Relaxed surfaces of HO3Cd2HgCl (C2/m)

Miller indices refer to the conventional cell with roughly a = 6.1 Å, b = 3.5 Å, c = 22.7 Å, beta = 92.2°. A slab's termination, or an adsorbate's site, needn't be the most stable one. Unless it was free, the lattice is the bulk crystal's, which may come from another functional.

A (001) slab (4 Cd, 2 Cl, 2 H, 2 Hg and 6 O atoms), relaxed in r2SCAN+rVV10:
16
Lattice="3.5367 0 0 1.7683 3.0629 0 0 0 34.0595" pbc="T T F"
Cl 2.881 1.664 7.19
Cd 4.649 2.684 8.774
O 1.12 0.646 9.901
Hg 1.666 0.962 11.78
O 2.223 1.283 13.654
Cd 3.996 2.307 14.777
O 0.46 0.265 15.859
H 0.458 0.264 16.825
H 2.224 1.284 17.234
O 2.223 1.283 18.2
Cd 3.991 2.304 19.283
O 0.459 0.265 20.406
Hg 1.016 0.586 22.279
O 1.562 0.902 24.159
Cd 3.338 1.927 25.286
Cl 5.106 2.948 26.869

A (001) slab (8 Cd, 4 Cl, 4 H, 4 Hg and 12 O atoms), relaxed in r2SCAN+rVV10 with the first 18 atoms held:
32
Lattice="3.5367 0 0 1.7683 3.0629 0 0 0 56.7686" pbc="T T F"
H 0.458 0.264 16.825
H 2.224 1.284 17.234
O 2.223 1.283 18.2
Cd 3.991 2.304 19.283
O 0.459 0.265 20.406
Hg 1.016 0.586 22.279
O 1.562 0.902 24.159
Cd 3.338 1.927 25.286
Cl 5.105 2.947 26.87
Cl 1.571 0.907 29.899
Cd 3.338 1.927 31.483
O 5.113 2.952 32.61
Hg 0.355 0.205 34.489
O 0.912 0.526 36.363
Cd 2.685 1.55 37.486
O 4.453 2.571 38.568
H 4.451 2.57 39.534
H 0.913 0.527 39.943
Cl 2.881 1.664 7.19
Cd 4.649 2.684 8.774
O 1.12 0.646 9.901
Hg 1.666 0.962 11.78
O 2.223 1.283 13.654
Cd 3.996 2.307 14.777
O 0.46 0.265 15.859
O 0.911 0.526 40.909
Cd 2.68 1.547 41.992
O 4.453 2.571 43.115
Hg 5.009 2.892 44.989
O 0.251 0.145 46.868
Cd 2.026 1.17 47.995
Cl 3.794 2.191 49.578
